Relaxed point defects in Hf3TiN4 (R-3m)

Each is one defect in a periodic cell, named by the atoms that it adds and removes. Nearby atoms may have rearranged, and its site needn't be the most stable one. Unless it was free, the lattice is the bulk crystal's, which may come from another functional.

Sb in place of one Hf atom (Hf26N36SbTi9), relaxed in r2SCAN:
72
Lattice="4.742 8.2133 0 -9.4839 0 0 -1.5807 0.9126 10.2615" pbc="T T T"
Hf -6.317 0.008 0.013
Hf -3.162 0.015 0
Hf -0.006 0.003 0.022
Hf -1.594 2.731 0
Hf 1.582 2.773 0.021
Hf -3.165 5.466 0.013
Hf 0.032 5.457 0.022
Hf 3.131 5.456 0.021
N -6.325 1.829 1.328
N -3.162 1.826 1.34
N 0.003 1.834 1.32
N -4.747 4.563 1.328
N -1.574 4.565 1.321
N -3.157 7.298 1.312
N 0.001 7.294 1.321
N 3.155 7.293 1.32
N 1.579 4.564 1.366
Hf -7.912 0.902 2.654
Hf -4.74 0.905 2.655
Hf -1.574 0.909 2.651
Hf -0.002 3.646 2.659
Hf -6.328 3.654 2.66
Hf -3.154 3.653 2.655
Hf -4.737 6.401 2.654
Hf -1.589 6.393 2.651
Hf 1.583 6.392 2.659
N -7.891 2.739 3.92
N -4.741 2.737 3.895
N -1.594 2.741 3.92
N -6.318 5.464 3.92
N -3.164 5.462 3.921
N -0.002 5.477 3.914
N -4.744 8.215 3.94
N -1.57 8.222 3.921
N 1.572 8.224 3.92
Ti -6.281 1.846 5.113
Ti -3.197 1.846 5.113
Ti -0.002 1.889 5.062
Ti -4.739 4.517 5.113
Ti -1.573 4.568 5.138
Ti -3.104 7.268 5.054
Ti -0.001 7.292 5.138
Ti 3.105 7.27 5.062
Ti 1.572 4.568 5.153
N -7.854 0.942 6.323
N -4.741 0.926 6.333
N -1.631 0.942 6.325
N -6.31 3.643 6.333
N -3.173 3.643 6.333
N -0.001 3.641 6.343
N -4.743 6.331 6.323
N -1.588 6.393 6.345
N 1.589 6.394 6.343
Sb -4.742 8.213 7.47
Hf -4.745 2.74 7.628
Hf -7.886 2.769 7.624
Hf -1.595 2.77 7.619
Hf -6.341 5.445 7.624
Hf -3.145 5.446 7.622
Hf 0.002 5.475 7.604
Hf -1.547 8.214 7.622
Hf 1.545 8.209 7.619
N -6.333 1.815 8.937
N -3.149 1.818 8.936
N -4.738 4.577 8.937
N -9.485 1.862 8.981
N -7.914 4.569 8.953
N -1.573 4.568 8.955
N -6.355 7.284 8.981
N -3.128 7.282 8.985
N 0 7.292 8.955
Hf -6.312 3.644 10.256

Sb in place of one Ti atom (Hf27N36SbTi8), relaxed in r2SCAN:
72
Lattice="4.742 8.2133 0 -9.4839 0 0 -1.5807 0.9126 10.2615" pbc="T T T"
Hf -4.742 2.738 0
Hf 1.572 2.726 0.009
Hf -3.153 5.49 0
Hf -0.014 5.484 0.006
Hf 3.167 5.489 0.009
Hf -1.589 8.199 0
N -6.303 1.829 1.316
N -3.158 1.823 1.292
N -0.024 1.828 1.32
N -4.735 4.544 1.316
N -1.587 4.539 1.328
N 1.581 4.563 1.304
N -3.166 7.303 1.341
N 0.018 7.318 1.328
N 3.147 7.32 1.32
Hf -4.72 0.927 2.636
Hf -1.602 0.925 2.632
Hf -7.902 0.951 2.584
Hf -3.163 3.625 2.636
Hf -6.336 3.658 2.647
Hf 0.016 3.659 2.645
Hf -4.775 6.368 2.584
Hf -1.549 6.37 2.577
Hf 1.581 6.37 2.645
N -7.903 2.728 3.923
N -4.732 2.732 3.901
N -1.591 2.733 3.898
N -3.162 5.441 3.875
N -6.314 5.48 3.923
N -0.01 5.481 3.922
N -4.773 8.231 3.874
N -1.551 8.231 3.875
N 1.58 8.225 3.898
Ti -3.162 1.826 5.148
Ti -6.273 1.912 5.131
Ti -0.05 1.911 5.128
Ti -4.792 4.476 5.131
Ti -1.53 4.477 5.134
Ti 1.581 4.562 5.114
Sb -3.161 7.301 5.131
Ti 0.1 7.3 5.134
Ti 3.062 7.301 5.128
N -4.75 0.908 6.338
N -1.571 0.907 6.34
N -3.161 3.66 6.338
N -7.903 0.947 6.386
N -6.332 3.656 6.36
N 0.01 3.655 6.364
N -4.772 6.371 6.386
N -1.549 6.37 6.387
N 1.582 6.377 6.364
Hf -4.728 2.73 7.615
Hf -1.596 2.729 7.616
Hf -7.902 2.764 7.625
Hf -6.344 5.461 7.625
Hf 0.021 5.463 7.63
Hf 1.58 8.231 7.616
Hf -3.163 5.437 7.677
Hf -4.773 8.232 7.685
Hf -1.548 8.234 7.677
N -9.478 1.85 8.934
N -6.329 1.844 8.946
N -4.762 4.559 8.946
N -1.557 4.56 8.941
N -6.341 7.283 8.934
N -3.157 7.298 8.921
N 0.014 7.281 8.941
N -3.161 1.825 8.958
N -7.907 4.565 8.97
Hf -3.152 3.662 10.253
Hf -6.308 9.118 10.256
Hf -0.006 9.112 10.253

Sb in place of one N atom (Hf27N35SbTi9), relaxed in r2SCAN:
72
Lattice="4.742 8.2133 0 -9.4839 0 0 -1.5807 0.9126 10.2615" pbc="T T T"
Hf -0.012 5.483 0.013
N -0.009 1.847 1.288
N -6.266 1.853 1.282
N -3.212 1.854 1.298
N -4.738 4.5 1.282
N -1.589 4.556 1.293
N 1.583 4.562 1.297
N -3.14 7.288 1.291
N 0.002 7.311 1.293
N 3.138 7.298 1.288
Hf -7.814 0.961 2.492
Hf -1.668 0.963 2.502
Hf -4.74 6.287 2.492
Hf -4.745 0.901 2.649
Hf -3.153 3.659 2.649
Hf 0.003 3.663 2.612
Hf -1.573 6.384 2.604
Hf 1.571 6.379 2.612
Hf -6.335 3.658 2.655
N -4.742 2.738 3.898
N -7.889 2.781 3.898
N -1.597 2.783 3.895
N -6.353 5.442 3.898
N -3.129 5.442 3.898
N -0.003 5.477 3.891
N -1.535 8.202 3.898
N 1.533 8.205 3.895
Sb -4.738 8.211 4.282
Ti -0.005 2.293 5.131
Ti -1.57 4.562 5.143
Ti 1.568 4.57 5.144
Ti -2.752 7.064 5.131
Ti 2.754 7.071 5.131
Ti 0.006 7.292 5.143
Ti -6.298 1.836 5.158
Ti -3.184 1.838 5.155
Ti -4.739 4.536 5.158
N -4.742 0.907 6.344
N -6.328 3.653 6.336
N -3.156 3.653 6.344
N -7.821 0.96 6.403
N -1.664 0.96 6.401
N -4.742 6.293 6.403
N 0.001 3.733 6.461
N -1.507 6.345 6.458
N 1.51 6.346 6.461
Hf -4.738 8.211 7.492
Hf -4.745 2.739 7.602
Hf -1.611 2.75 7.653
Hf -7.871 2.753 7.65
Hf -6.32 5.439 7.65
Hf -3.165 5.445 7.653
Hf 0 5.476 7.681
Hf -1.556 8.232 7.653
Hf 1.555 8.233 7.653
N -9.49 1.802 8.89
N -6.32 1.821 8.939
N -3.158 1.823 8.939
N -4.737 4.563 8.939
N -6.305 7.317 8.89
N -3.174 7.308 8.896
N -7.908 4.565 8.968
N -1.579 4.571 8.974
N -0.006 7.295 8.974
Hf -6.312 3.644 10.245
Hf -4.741 6.409 10.229
Hf -3.179 9.115 10.229
Hf -4.739 0.923 10.25
Hf -9.485 3.64 10.259
Hf -3.169 3.642 10.25
Hf -7.895 6.395 10.259
Hf -6.308 9.118 10.255
